Relaxed surfaces of HfTe4Al2 (P63/mmc)

Miller indices refer to the conventional cell with roughly a = 4.0 Å, c = 29.7 Å. A slab's termination, or an adsorbate's site, needn't be the most stable one. Unless it was free, the lattice is the bulk crystal's, which may come from another functional.

A (0001) slab (4 Al, 2 Hf and 8 Te atoms), relaxed in r2SCAN+rVV10:
14
Lattice="4.0544 0 0 -2.0272 3.5112 0 0 0 40.6498" pbc="T T F"
Te 0 2.341 7.502
Al 2.027 1.17 8.742
Te 2.027 1.17 11.31
Hf 0 0 13.024
Te 2.027 1.17 14.742
Al 2.027 1.17 17.316
Te 0 2.341 18.557
Te 2.027 1.17 22.093
Al 0 2.341 23.333
Te 0 2.341 25.908
Hf 0 0 27.626
Te 0 2.341 29.34
Al 0 2.341 31.908
Te 2.027 1.17 33.148
